Relaxed point defects in Bi14MoO24 (P1)

Each is one defect in a periodic cell, named by the atoms that it adds and removes. Nearby atoms may have rearranged, and its site needn't be the most stable one. Unless it was free, the lattice is the bulk crystal's, which may come from another functional.

Ru in place of one Bi atom (Bi27Mo2O48Ru, charge +3, atomic moments summing to 1.8 μB), loosely relaxed in r2SCAN:
78
Lattice="-4.4183 4.3373 8.6306 4.3179 -4.4639 8.6253 8.7987 8.7839 -0.0064" pbc="T T T"
Bi 0.062 0.065 0.012
O 3.821 3.274 0.896
O 7.702 7.506 1.221
O 4.861 6.15 1.491
O 0.386 1.457 1.762
Bi 4.399 4.365 2.708
Bi 6.063 7.997 2.82
Bi 2.346 0.896 3.037
O 2.527 5.13 3.425
O 6.762 5.224 3.731
O 6.834 9.871 3.748
O 1.536 -0.657 4.364
O 0.956 1.985 4.411
O 3.574 2.492 4.38
O 4.3 8.431 4.384
O -0.683 4.536 5.409
Mo 6.862 5.34 5.501
Bi 3.121 -1.597 5.707
Bi 5.031 1.446 5.681
Bi 2.019 3.395 5.712
Bi 5.109 10.078 5.72
Bi 3.104 7.086 5.843
Bi 0.043 0.341 5.854
O 7.639 6.865 5.961
O 7.82 3.968 6.068
O 5.208 5.3 6.155
O 3.984 8.637 7.045
O 1.568 -0.691 7.073
O 4.244 -0.152 7.062
O 0.933 1.999 7.139
O 3.604 2.491 7.095
O 1.187 7.589 7.294
O 6.962 1.002 7.766
O 11.394 5.309 7.847
O 7.082 9.507 7.783
O 2.574 5.586 8.063
Bi 6.07 -0.765 8.52
Bi 2.654 0.927 8.46
Bi -0.932 2.573 8.564
Bi 2.801 9.955 8.639
Bi 7.956 2.724 8.715
Bi 4.334 4.384 8.686
Bi 9.632 6.256 8.659
Bi 6.032 7.834 8.696
Ru 1.003 6.516 8.764
O 0.071 5.042 8.951
O 4.733 0.359 9.831
O 4.824 9.087 9.88
O 1.875 -1.3 9.998
O 3.235 3.08 9.953
O 0.285 1.704 10.06
O 6.275 3.144 10.123
O 9.132 4.617 10.121
O 7.611 7.478 10.123
O -2.49 3.098 10.153
O 4.866 5.922 10.214
O 1.807 7.046 10.257
Bi 1.544 3.71 11.205
Bi -0.111 -0.014 11.412
Bi 5.147 1.808 11.355
Bi 5.227 10.621 11.445
Bi 3.433 -1.748 11.527
Bi 6.968 5.152 11.73
Bi 3.704 6.918 11.663
O 2.146 1.906 12.322
O 6.923 9.613 12.325
O 2.796 5.09 12.438
O -0.137 4.127 12.995
O 5.323 6.337 13.053
O 7.974 6.701 13.132
O 5.933 3.725 13.258
Mo 2.363 1.274 14.014
O 0.846 0.574 14.545
Bi 4.355 4.737 14.46
Bi 6.488 7.696 14.462
O 2.759 2.649 15.047
O 5.507 6.182 15.772
O 8.127 6.863 15.854

Ru in place of one Bi atom (Bi27Mo2O48Ru, charge -3), loosely relaxed in r2SCAN:
78
Lattice="-4.4183 4.3373 8.6306 4.3179 -4.4639 8.6253 8.7987 8.7839 -0.0064" pbc="T T T"
O 4.855 6.023 1.334
O 7.629 7.514 1.298
O 0.378 1.609 1.478
O 3.371 3.101 1.494
Bi 6.042 7.996 2.801
Bi 4.381 4.377 2.852
Bi 2.52 1.003 2.985
O 6.951 5.352 3.678
O 2.697 5.462 3.691
O 7.027 9.741 3.65
O 1.378 -0.663 4.232
O 0.987 2.104 4.252
O 3.705 2.561 4.259
O 4.209 8.608 4.408
Mo 6.973 5.491 5.442
Bi 2.977 -1.447 5.691
Bi 0.119 0.493 5.723
Bi 4.932 1.343 5.691
Bi 3.038 7.196 5.702
Bi 2.12 3.327 5.799
Bi 5.083 10.166 5.759
O 7.23 7.189 5.869
O 5.384 4.981 6.003
O -0.459 4.466 6.07
O 8.271 4.456 6.072
Ru 2.595 0.873 7.091
O 1.472 8.113 7.09
O 4.164 8.619 7.066
O 1.296 -0.824 7.166
O 4.338 -0.364 7.176
O 3.79 2.613 7.241
O 0.903 2.101 7.254
O 7.082 0.843 7.844
O 11.27 5.242 7.852
O 2.639 5.351 7.855
O 6.961 9.675 7.858
Bi 2.6 9.722 8.513
Bi 6.033 -0.884 8.632
Bi 13.076 4.314 8.631
Bi 0.834 6.252 8.638
Bi 9.528 6.253 8.649
Bi 6 7.911 8.625
Bi -0.848 2.663 8.693
Bi 7.946 2.679 8.677
Bi 4.374 4.314 8.675
O 1.937 7.468 9.947
O 4.726 9.024 9.876
O 0.444 4.573 9.999
O 4.948 0.085 10.126
O 6.309 3.047 10.119
O -2.591 3.114 10.068
O 9.084 4.533 10.075
O 7.545 7.486 10.141
O 1.664 -1.456 10.157
O 0.161 1.696 10.231
O 3.431 3.228 10.184
O 4.846 5.993 10.199
Bi 3.469 -1.708 11.392
Bi 5.158 1.819 11.385
Bi 1.627 3.516 11.405
Bi 8.689 8.713 11.445
Bi 5.171 10.641 11.399
Bi 3.525 7.061 11.455
Bi 6.85 5.322 11.679
O 2.455 0.853 12.34
O 2.484 5.365 12.285
O 6.826 9.563 12.306
O -0.256 4.131 12.844
O 5.822 3.729 13.04
O 5.339 6.402 13.027
O 7.983 6.797 13.064
Mo 2.531 0.997 14.098
Bi 4.364 4.796 14.44
Bi 6.423 7.804 14.4
O 2.799 2.704 14.51
O 0.976 0.434 14.717
O 5.37 6.352 15.758
O 8.009 6.797 15.762

Ru in place of one Bi atom (Bi27Mo2O48Ru, atomic moments summing to 1 μB), loosely relaxed in r2SCAN:
78
Lattice="-4.4183 4.3373 8.6306 4.3179 -4.4639 8.6253 8.7987 8.7839 -0.0064" pbc="T T T"
O 3.555 3.102 1.16
O 4.868 6.027 1.284
O 7.686 7.583 1.344
O 0.445 1.655 1.424
Bi 4.441 4.338 2.69
Bi 6.036 8.042 2.797
Bi 2.581 0.934 2.891
O 2.495 5.098 3.513
O 7.053 9.769 3.616
O 6.883 5.29 3.729
O 1.51 -0.629 4.327
O 4.127 -0.072 4.318
O 1.016 2.036 4.287
O 3.667 2.568 4.254
O 4.16 8.596 4.377
Bi 2.054 3.522 5.486
Mo 6.811 5.456 5.489
Bi 3.083 -1.514 5.682
Bi 0.049 0.459 5.665
Bi 5.053 1.472 5.665
Bi 5.024 10.217 5.775
O 5.106 5.422 5.995
O 7.561 6.988 5.966
Bi 2.952 7.105 5.961
O 7.682 4.096 6.184
O 1.523 -0.612 7.002
O 4.201 -0.096 7.007
O 0.926 2.073 7.039
O 3.588 2.532 6.956
O 4.023 8.604 7.111
O 1.283 7.951 7.335
O -0.521 5.552 7.456
O 6.928 0.972 7.784
O 11.335 5.334 7.78
O 6.898 9.736 7.776
O 2.433 5.567 7.853
Bi 2.518 1.065 8.322
Bi 6.038 -0.847 8.523
Bi 4.157 4.521 8.545
Bi -0.893 2.69 8.59
Bi 13.067 4.317 8.598
Bi 9.568 6.286 8.609
Bi 6.012 7.958 8.636
Bi 2.484 9.633 8.571
Bi 7.902 2.724 8.672
Ru 0.792 6.44 8.787
O 3.079 3.185 9.773
O 4.82 0.188 9.904
O 0.327 1.594 9.941
O 4.785 9.042 9.946
O 1.819 -1.294 9.953
O 1.888 7.573 10.016
O 7.654 7.55 10.023
O -2.489 3.148 10.12
O 9.146 4.649 10.05
O 0.35 4.894 10.053
O 4.726 6.008 10.061
O 6.439 3.092 10.257
Bi 3.504 -1.723 11.349
Bi 1.561 3.672 11.301
Bi -0.118 -0.032 11.385
Bi 5.181 1.765 11.375
Bi 3.546 7.091 11.434
Bi 5.191 10.675 11.389
Bi 6.899 5.11 11.75
O 2.553 5.339 12.247
O 6.945 9.693 12.24
O 7.954 6.863 13.027
O 5.273 6.256 13.057
O 5.792 3.643 13.156
O 4.092 0.358 13.336
O 2.008 2.24 14.126
Bi 4.311 4.719 14.429
Bi 6.368 7.683 14.366
Mo 2.891 0.782 14.582
O 1.824 -0.614 14.811
O 5.346 6.19 15.708
O 7.933 6.846 15.73

Ru in place of one Bi atom (Bi27Mo2O48Ru, charge +2, atomic moments summing to 2.8 μB), loosely relaxed in r2SCAN:
78
Lattice="-4.4183 4.3373 8.6306 4.3179 -4.4639 8.6253 8.7987 8.7839 -0.0064" pbc="T T T"
O 7.272 7.616 1.339
O 0.411 1.618 1.447
O 3.292 3.207 1.528
O 4.82 6.402 1.747
Ru 5.888 8.018 2.611
Bi 4.323 4.386 2.922
Bi 2.541 0.882 3.071
O 6.869 9.458 3.406
O 2.521 5.29 3.692
O 6.775 6.57 3.82
O 4.524 8.33 4.16
O 4.202 -0.111 4.39
O 0.992 1.941 4.414
O 3.668 2.558 4.386
O 1.567 -0.708 4.45
O 7.767 4.269 5.284
Mo 6.815 5.731 5.402
Bi 5.122 10.048 5.54
Bi 3.081 7.094 5.641
Bi 5.077 1.457 5.684
Bi 3.137 -1.596 5.789
Bi 1.994 3.408 5.771
Bi 0.09 0.345 5.86
O 5.172 5.339 5.902
O -0.457 4.358 6.191
O 7.563 6.81 6.582
O 4.144 8.617 6.868
O 1.524 -0.757 7.137
O 4.185 -0.1 7.07
O 1.017 1.92 7.145
O 3.645 2.52 7.12
O 1.517 8.063 7.076
O 11.383 5.359 7.743
O 2.6 5.376 7.791
O 7.099 9.625 7.764
O 7.173 0.85 7.982
Bi 2.7 9.66 8.366
Bi 2.659 0.978 8.501
Bi 4.328 4.353 8.592
Bi 0.812 6.279 8.641
Bi 9.6 6.296 8.58
Bi 6.062 7.943 8.582
Bi 6.04 -0.862 8.684
Bi -0.854 2.664 8.706
Bi 12.984 4.271 8.659
Bi 7.963 2.69 8.754
O 4.795 9.16 9.791
O 3.223 3.081 9.898
O 1.844 -1.337 10
O 4.726 0.203 9.977
O 0.385 4.548 10.022
O 1.888 7.477 9.978
O 7.651 7.457 9.985
O 0.364 1.575 10.053
O 6.239 3.062 10.093
O 9.186 4.623 10.118
O -2.461 3.087 10.211
O 4.781 5.835 10.256
Bi 3.429 -1.899 11.399
Bi 5.128 1.823 11.396
Bi 1.607 3.538 11.408
Bi 8.727 8.671 11.37
Bi 5.241 10.57 11.447
Bi 3.495 7.049 11.474
Bi 6.722 5.255 11.564
O 2.446 5.372 12.281
O 6.917 9.531 12.277
O 2.343 0.715 12.511
O 5.897 3.723 12.998
O 5.323 6.349 12.969
O 7.964 6.644 13.008
Mo 2.546 0.944 14.257
Bi 6.475 7.68 14.332
Bi 4.403 4.749 14.456
O 2.941 2.643 14.576
O 1.027 0.557 15.087
O 8.066 6.766 15.701
O 5.372 6.324 15.761

Ru in place of one Bi atom (Bi27Mo2O48Ru, charge -2, atomic moments summing to 1 μB), loosely relaxed in r2SCAN:
78
Lattice="-4.4183 4.3373 8.6306 4.3179 -4.4639 8.6253 8.7987 8.7839 -0.0064" pbc="T T T"
O 7.639 7.533 1.301
O 4.839 6.019 1.372
O 0.406 1.608 1.497
O 3.368 3.074 1.551
Bi 6.055 8.002 2.8
Bi 4.384 4.381 2.873
Bi 2.516 1.036 2.968
O 6.977 5.326 3.679
O 2.669 5.421 3.729
O 7.106 9.717 3.68
O 1.361 -0.627 4.264
O 1.002 2.107 4.31
O 3.657 2.559 4.335
O 4.206 8.637 4.401
Mo 6.976 5.492 5.44
Bi -0.016 0.493 5.638
Bi 2.951 -1.464 5.682
Bi 4.917 1.327 5.693
Bi 3.05 7.222 5.705
Bi 2.064 3.472 5.758
O 7.242 7.203 5.834
Bi 5.055 10.204 5.765
O -0.378 4.481 6.046
O 5.377 5.007 5.993
O 8.255 4.459 6.105
O 1.299 -0.774 7.136
O 0.993 2.025 7.108
O 1.477 8.115 7.095
O 4.16 8.648 7.07
Ru 2.652 0.792 7.197
O 3.67 2.58 7.192
O 4.342 -0.425 7.257
O 2.602 5.32 7.84
O 11.275 5.276 7.841
O 6.996 9.67 7.822
O 7.086 0.833 7.863
Bi 2.598 9.717 8.509
Bi 6.047 -0.909 8.641
Bi 13.074 4.332 8.619
Bi 0.817 6.255 8.643
Bi 9.526 6.259 8.646
Bi 6.018 7.922 8.614
Bi -0.804 2.652 8.668
Bi 7.94 2.666 8.692
Bi 4.345 4.3 8.668
O 1.933 7.473 9.936
O 4.751 9.04 9.866
O -2.536 3.118 10.029
O 0.436 4.561 9.994
O 6.301 3.033 10.122
O 9.111 4.555 10.068
O 7.542 7.497 10.142
O 1.672 -1.465 10.168
O 4.956 0.058 10.155
O 0.211 1.676 10.195
O 3.415 3.214 10.193
O 4.814 5.97 10.157
Bi 3.486 -1.682 11.377
Bi 5.152 1.819 11.395
Bi 1.613 3.515 11.413
Bi 3.515 7.048 11.439
Bi 8.686 8.721 11.446
Bi 5.192 10.657 11.358
Bi 6.848 5.323 11.684
O 2.459 0.838 12.343
O 2.432 5.383 12.293
O 6.849 9.619 12.313
O -0.273 4.141 12.86
O 5.825 3.728 13.04
O 5.323 6.393 13.022
O 7.957 6.815 13.062
Mo 2.566 0.981 14.099
Bi 4.363 4.788 14.446
Bi 6.39 7.801 14.403
O 2.798 2.692 14.504
O 1.042 0.374 14.747
O 5.362 6.342 15.763
O 7.988 6.819 15.766

Ru in place of one Bi atom (Bi27Mo2O48Ru, charge +3, atomic moments summing to 1.8 μB), loosely relaxed in HSE06:
78
Lattice="-4.4183 4.3373 8.6306 4.3179 -4.4639 8.6253 8.7987 8.7839 -0.0064" pbc="T T T"
O 3.817 3.297 0.901
O 7.689 7.513 1.21
O 4.844 6.14 1.486
O 0.368 1.443 1.769
Bi 4.394 4.381 2.691
Bi 6.059 7.996 2.807
Bi 2.329 0.903 3.065
O 2.541 5.138 3.395
O 6.828 9.851 3.727
O 6.787 5.247 3.778
O 1.54 -0.654 4.374
O 4.262 -0.193 4.379
O 0.94 1.965 4.423
O 3.537 2.472 4.399
O 4.295 8.425 4.382
O -0.673 4.58 5.395
Mo 6.889 5.347 5.529
Bi 3.129 -1.57 5.701
Bi 5.003 1.451 5.681
Bi 1.997 3.365 5.722
Bi 5.093 10.067 5.717
Bi 3.109 7.097 5.84
Bi 0.055 0.323 5.866
O 7.691 6.839 5.998
O 7.81 3.966 6.087
O 5.249 5.345 6.179
O 3.973 8.646 7.028
O 1.593 -0.676 7.066
O 4.24 -0.139 7.057
O 0.94 1.978 7.133
O 3.59 2.481 7.087
O 1.184 7.595 7.3
O 6.969 1.002 7.78
O 7.072 9.523 7.79
O 11.382 5.282 7.852
O 2.558 5.593 8.073
Bi 2.67 0.917 8.431
Bi 6.095 -0.759 8.512
Bi 4.361 -4.394 8.648
Bi -0.94 2.561 8.58
Bi 2.818 9.966 8.629
Bi 7.936 2.717 8.73
Bi 4.302 4.414 8.694
Bi 9.641 6.229 8.663
Bi 6.047 7.855 8.7
Ru 1.006 6.536 8.755
O 0.051 5.107 8.889
O 4.761 0.354 9.818
O 4.833 9.111 9.86
O 1.892 -1.338 9.986
O 3.224 3.11 9.956
O 0.268 1.677 10.053
O -2.483 3.08 10.141
O 6.286 3.124 10.123
O 9.147 4.612 10.112
O 7.606 7.515 10.117
O 4.842 5.915 10.222
O 1.797 7.02 10.244
Bi 1.563 3.701 11.221
Bi 5.166 1.78 11.328
Bi -0.115 0.002 11.4
Bi 5.241 10.616 11.427
Bi 3.415 -1.773 11.518
Bi 3.691 6.89 11.672
Bi 6.949 5.136 11.77
O 2.142 1.917 12.328
O 6.933 9.63 12.291
O 2.798 5.072 12.426
O 5.306 6.33 13.052
O 7.94 6.656 13.157
O 5.946 3.745 13.287
Mo 2.378 1.292 14.013
Bi 4.364 4.74 14.465
Bi 6.475 7.669 14.467
O 0.892 0.589 14.558
O 2.765 2.663 15.027
O 5.533 6.161 15.75
O 8.13 6.861 15.852

Ru in place of one Bi atom (Bi27Mo2O48Ru, charge +2, atomic moments summing to 0.9 μB), loosely relaxed in HSE06:
78
Lattice="-4.4183 4.3373 8.6306 4.3179 -4.4639 8.6253 8.7987 8.7839 -0.0064" pbc="T T T"
O 3.804 3.205 1.022
O 7.704 7.523 1.232
O 4.833 6.14 1.518
O 0.346 1.472 1.712
Bi 4.413 4.352 2.731
Bi 6.014 8.024 2.843
Bi 2.389 0.899 3.062
O 2.418 4.919 3.313
O 6.84 9.87 3.73
O 6.894 5.367 3.856
O 3.618 2.493 4.348
O 4.28 8.492 4.328
O 1.511 -0.667 4.351
O 4.135 -0.134 4.41
O 0.99 1.971 4.402
O -0.175 4.929 5.304
Mo 6.932 5.392 5.606
Bi 3.095 -1.551 5.725
Bi 5.019 1.429 5.671
Bi 2.041 3.396 5.658
Bi 5.025 10.128 5.703
Bi 0.051 0.382 5.845
Bi 3.008 7.04 5.988
O 7.923 4.05 6.143
O 5.282 5.26 6.207
O 7.619 6.908 6.179
O 1.598 -0.63 7.027
O 3.602 2.434 7.045
O 3.926 8.65 7.033
O 4.264 -0.184 7.09
O 0.9 2.046 7.085
O 1.112 7.529 7.225
O 7.036 9.605 7.73
O 7.008 0.929 7.834
O 11.381 5.311 7.828
O 2.677 5.704 8.011
Bi 2.701 0.946 8.434
Bi -0.938 2.614 8.541
Bi 4.331 -4.41 8.634
Bi 6.067 -0.787 8.593
Bi 6.052 7.907 8.632
Bi 4.292 4.474 8.683
Bi 9.625 6.229 8.66
Bi 2.826 9.939 8.676
Bi 7.911 2.693 8.782
Ru 1.022 6.569 8.827
O 0.372 5.021 9.32
O 4.656 0.419 9.785
O 4.836 9.185 9.783
O 3.145 3.153 9.892
O 1.883 -1.343 9.987
O 0.238 1.659 9.996
O 7.634 7.57 10.01
O -2.472 3.116 10.123
O 9.154 4.602 10.065
O 1.925 7.469 10.091
O 6.345 3.07 10.243
O 4.834 5.953 10.187
Bi 1.506 3.641 11.168
Bi -0.136 0.009 11.368
Bi 5.15 1.729 11.381
Bi 5.235 10.659 11.406
Bi 3.409 -1.774 11.482
Bi 3.653 6.945 11.603
Bi 6.897 5.062 11.817
O 2.547 5.238 12.221
O 6.914 9.634 12.256
O 2.114 1.78 12.388
O 5.195 6.261 13.074
O 7.839 6.672 13.153
O 5.92 3.72 13.319
Mo 2.525 1.101 14
O 1.412 -0.169 14.394
Bi 4.338 4.667 14.529
Bi 6.339 7.614 14.452
O 2.429 2.411 15.157
O 5.471 6.059 15.736
O 8.037 6.864 15.849

Ru in place of one Bi atom (Bi27Mo2O48Ru, charge +1, atomic moments summing to 1.9 μB), loosely relaxed in HSE06:
78
Lattice="-4.4183 4.3373 8.6306 4.3179 -4.4639 8.6253 8.7987 8.7839 -0.0064" pbc="T T T"
O 3.75 3.115 1.038
O 7.653 7.533 1.24
O 4.824 6.113 1.459
O 0.352 1.515 1.644
Bi 4.443 4.309 2.692
Bi 5.994 8.026 2.818
Bi 2.44 0.907 3.043
O 2.443 4.904 3.333
O 6.871 9.846 3.681
O 6.886 5.376 3.836
O 3.678 2.496 4.313
O 1.501 -0.641 4.35
O 4.113 -0.129 4.381
O 1.023 2.005 4.389
O 4.222 8.55 4.354
O -0.012 4.909 5.486
Bi 5.045 1.417 5.643
Bi 2.091 3.44 5.622
Mo 6.912 5.433 5.586
Bi 3.065 -1.542 5.718
Bi 5.007 10.189 5.714
Bi 0.067 0.44 5.818
Bi 2.974 7.109 5.994
O 7.557 6.976 6.133
O 7.934 4.128 6.159
O 5.269 5.26 6.183
O 1.571 -0.617 7.022
O 3.653 2.443 7.04
O 4.242 -0.18 7.053
O 0.946 2.075 7.086
O 3.962 8.68 7.051
O 1.255 7.749 7.305
O 7.033 9.682 7.743
O 7.028 0.891 7.836
O 11.363 5.348 7.808
O 2.533 5.547 7.958
Bi 2.696 0.988 8.405
Bi 4.289 -4.42 8.619
Bi 6.056 -0.83 8.56
Bi -0.9 2.674 8.567
Bi 9.603 6.251 8.646
Bi 6.049 7.965 8.603
Bi 2.73 9.879 8.626
Bi 4.247 4.468 8.652
Bi 7.891 2.691 8.768
Ru 0.981 6.45 8.839
O 4.689 0.373 9.777
O 0.464 4.91 9.781
O 4.823 9.187 9.797
O 3.156 3.131 9.874
O 1.859 -1.336 9.987
O 0.249 1.682 10.011
O 9.146 4.599 10.027
O 1.934 7.524 10.037
O 7.639 7.588 9.971
O -2.483 3.134 10.111
O 4.762 5.976 10.138
O 6.333 3.049 10.249
Bi 1.534 3.642 11.212
Bi 3.414 -1.769 11.442
Bi -0.141 0.009 11.362
Bi 5.168 1.694 11.379
Bi 5.217 10.664 11.386
Bi 3.585 7.002 11.531
Bi 6.852 5.1 11.836
O 2.489 5.327 12.206
O 6.9 9.648 12.238
O 2.186 1.313 12.443
O 5.21 6.257 13.072
O 7.847 6.738 13.116
O 5.879 3.691 13.273
Mo 2.628 0.942 14.104
Bi 6.302 7.647 14.415
Bi 4.344 4.639 14.596
O 1.611 -0.348 14.693
O 2.44 2.417 15.053
O 5.407 6.136 15.753
O 7.973 6.867 15.809

Ru in place of one Bi atom (Bi27Mo2O48Ru, atomic moments summing to 1 μB), relaxed in HSE06:
78
Lattice="-4.4183 4.3373 8.6306 4.3179 -4.4639 8.6253 8.7987 8.7839 -0.0064" pbc="T T T"
O 3.553 3.129 1.157
O 4.851 6.01 1.282
O 7.674 7.597 1.345
O 0.418 1.629 1.426
Bi 4.436 4.341 2.68
Bi 6.049 8.052 2.776
Bi 2.588 0.92 2.917
O 2.519 5.105 3.503
O 7.045 9.764 3.593
O 6.894 5.308 3.772
O 1.522 -0.627 4.33
O 4.115 -0.067 4.328
O 1.024 2.015 4.293
O 3.658 2.554 4.252
Bi 2.057 3.487 5.485
Mo 6.834 5.469 5.517
Bi 3.086 -1.493 5.677
Bi 0.072 0.447 5.667
Bi 5.023 1.467 5.661
Bi 4.987 10.208 5.771
O 5.149 5.455 6.034
O 7.596 6.978 5.992
Bi 2.941 7.104 5.986
O 7.697 4.116 6.203
O 3.578 2.521 6.938
O 1.544 -0.592 6.991
O 4.191 -0.088 7
O 0.938 2.06 7.028
O 4 8.616 7.105
O 1.282 7.944 7.329
O -0.554 5.594 7.471
O 6.919 0.965 7.792
O 11.33 5.318 7.784
O 6.91 9.735 7.792
O 2.439 5.584 7.853
Bi 2.52 1.069 8.289
Bi 6.059 -0.838 8.535
Bi 4.14 4.537 8.546
Bi 2.466 9.616 8.548
Bi -0.905 2.675 8.599
Bi 13.046 4.321 8.608
Bi 9.584 6.261 8.617
Bi 6.028 7.968 8.633
Bi 7.888 2.694 8.683
Ru 0.796 6.451 8.792
O 3.063 3.214 9.765
O 1.835 -1.323 9.949
O 4.852 0.184 9.906
O 0.307 1.587 9.939
O 4.804 9.054 9.932
O 9.162 4.642 10.036
O 4.694 6.013 10.04
O 1.904 7.582 9.993
O 7.647 7.576 10.019
O -2.477 3.124 10.113
O 0.352 4.923 10.068
O 6.439 3.06 10.257
Bi 3.492 -1.75 11.339
Bi 1.564 3.697 11.275
Bi -0.123 -0.014 11.373
Bi 5.205 1.739 11.369
Bi 3.528 7.087 11.406
Bi 5.205 10.659 11.375
Bi 6.895 5.098 11.79
O 2.543 5.353 12.212
O 6.948 9.697 12.216
O 8.465 4.151 13.021
O 7.925 6.84 13.039
O 5.277 6.24 13.06
O 5.797 3.643 13.17
O 4.095 0.376 13.375
O 2.016 2.23 14.108
Bi 4.34 4.717 14.417
Bi 6.355 7.659 14.373
Mo 2.894 0.804 14.595
O 1.829 -0.568 14.825
O 5.344 6.173 15.697
O 7.912 6.836 15.721

Ru in place of one Bi atom (Bi27Mo2O48Ru, charge -1), loosely relaxed in HSE06:
78
Lattice="-4.4183 4.3373 8.6306 4.3179 -4.4639 8.6253 8.7987 8.7839 -0.0064" pbc="T T T"
O 3.491 3.092 1.234
O 4.841 6.001 1.279
O 0.418 1.665 1.37
O 7.697 7.632 1.374
Bi 4.445 4.334 2.679
Bi 2.713 0.929 2.841
Bi 6.051 8.07 2.78
O 2.508 5.093 3.52
O 7.056 9.775 3.589
O 6.9 5.339 3.774
O 3.683 2.542 4.247
O 4.129 -0.084 4.333
O 1.012 2.031 4.292
O 1.527 -0.652 4.351
Bi 2.053 3.493 5.463
Mo 6.836 5.482 5.52
Bi 0.096 0.458 5.649
Bi 3.079 -1.501 5.682
Bi 5.036 1.455 5.666
Bi 4.991 10.227 5.77
O 5.153 5.447 6.038
O 7.58 6.992 6.011
Bi 2.945 7.085 6.021
O -2.465 3.821 6.225
O 7.711 4.131 6.193
O 3.598 2.519 6.935
O 1.547 -0.592 7.006
O 4.19 -0.089 7.001
O 0.957 2.06 7.028
O 4.023 8.607 7.121
O 1.317 7.995 7.311
O -0.528 5.514 7.456
O 6.93 0.959 7.809
O 11.324 5.32 7.781
O 2.478 5.617 7.792
O 6.917 9.745 7.812
Bi 2.534 1.084 8.289
Bi 6.065 -0.852 8.548
Bi 4.133 4.547 8.531
Bi -0.878 2.689 8.61
Bi 13.048 4.325 8.6
Bi 9.581 6.276 8.616
Bi 6.03 7.985 8.633
Bi 2.443 9.571 8.579
Bi 7.892 2.697 8.679
Ru 0.761 6.446 8.776
O 2.992 3.247 9.713
O 4.851 0.191 9.903
O 4.812 9.061 9.944
O 1.829 -1.327 9.962
O 0.321 1.589 9.958
O 9.175 4.638 10.018
O 4.659 6.022 10.034
O 7.656 7.585 10.019
O 1.917 7.664 10.013
O -2.469 3.142 10.106
O 0.25 4.85 10.163
O 6.456 3.051 10.282
Bi 3.521 -1.743 11.333
Bi 1.563 3.679 11.305
Bi -0.117 -0.021 11.384
Bi 5.206 1.739 11.389
Bi 3.504 7.114 11.394
Bi 5.22 10.684 11.377
Bi 6.882 5.083 11.799
O 2.498 5.387 12.194
O 6.963 9.718 12.213
O 8.473 4.186 13.005
O 7.94 6.871 13.028
O 5.776 3.606 13.143
O 5.32 6.199 13.1
O 4.105 0.355 13.355
O 2.001 2.19 14.167
Bi 4.359 4.707 14.441
Bi 6.354 7.659 14.384
Mo 2.901 0.751 14.601
O 5.308 6.207 15.73
O 7.909 6.849 15.7

Ru in place of one Bi atom (Bi27Mo2O48Ru, charge -3), loosely relaxed in HSE06:
78
Lattice="-4.4183 4.3373 8.6306 4.3179 -4.4639 8.6253 8.7987 8.7839 -0.0064" pbc="T T T"
O 3.559 2.962 1.023
O 4.819 5.958 1.297
O 7.757 7.657 1.444
O 0.479 1.631 1.567
Bi 4.362 4.196 2.55
Bi 6.119 8.106 2.777
Bi 2.472 0.902 2.917
O 2.398 4.916 3.266
O 6.978 9.888 3.608
O 6.853 5.299 3.712
O 1.498 -0.59 4.322
O 4.157 -0.183 4.288
O 3.662 2.479 4.318
O 1.008 2.055 4.355
Mo 6.831 5.461 5.457
Bi 5.062 1.374 5.554
Bi 3.054 -1.568 5.662
Bi 2.111 3.437 5.666
Bi 0.079 0.497 5.785
Bi 4.986 10.261 5.823
O 7.509 7.011 5.917
Bi 2.97 7.134 5.948
O 5.167 5.364 6.007
O 7.784 4.164 6.14
O -2.428 3.851 6.885
O -0.03 5.187 6.945
O 1.506 -0.66 6.992
O 4.171 -0.15 6.957
O 0.995 2.093 7.028
O 3.681 2.485 6.989
O 4.005 8.636 7.125
O 1.332 7.959 7.305
O 7.069 0.907 7.741
O 11.356 5.381 7.742
O 2.626 5.536 7.737
O 7.093 9.698 7.799
Bi 6.097 -1.014 8.352
Bi 2.767 0.981 8.419
Bi -0.769 2.85 8.594
Bi 4.261 4.499 8.552
Ru 0.847 6.311 8.623
Bi 9.631 6.291 8.605
Bi 6.138 8.016 8.621
Bi 2.442 9.53 8.612
Bi 7.901 2.656 8.666
O 4.59 0.382 9.708
O 3.136 3.164 9.75
O 1.93 -1.316 9.928
O 0.333 4.632 9.914
O 1.918 7.601 9.912
O 4.885 9.102 9.896
O 9.269 4.611 9.972
O 7.694 7.616 10.034
O 0.368 1.686 10.083
O -2.468 3.207 10.094
O 4.656 5.953 10.1
O 6.331 2.976 10.165
Bi 1.553 3.592 11.246
Bi 5.132 1.707 11.299
Bi 5.211 10.708 11.328
Bi 3.528 -1.688 11.394
Bi -0.075 0.05 11.424
Bi 3.464 7.083 11.39
Bi 6.825 5.158 11.89
O 2.323 5.458 12.145
O 6.984 9.791 12.221
O 5.315 6.3 13.021
O 2.272 0.821 13.127
O 8.452 4.206 13.092
O 7.918 6.84 13.089
O 5.782 3.625 13.158
Bi 6.303 7.64 14.426
Bi 4.229 4.583 14.575
Mo 2.639 0.924 14.847
O 2.699 2.874 14.982
O 7.936 6.91 15.738
O 5.351 6.202 15.792
Bi -0.081 -0.084 17.182
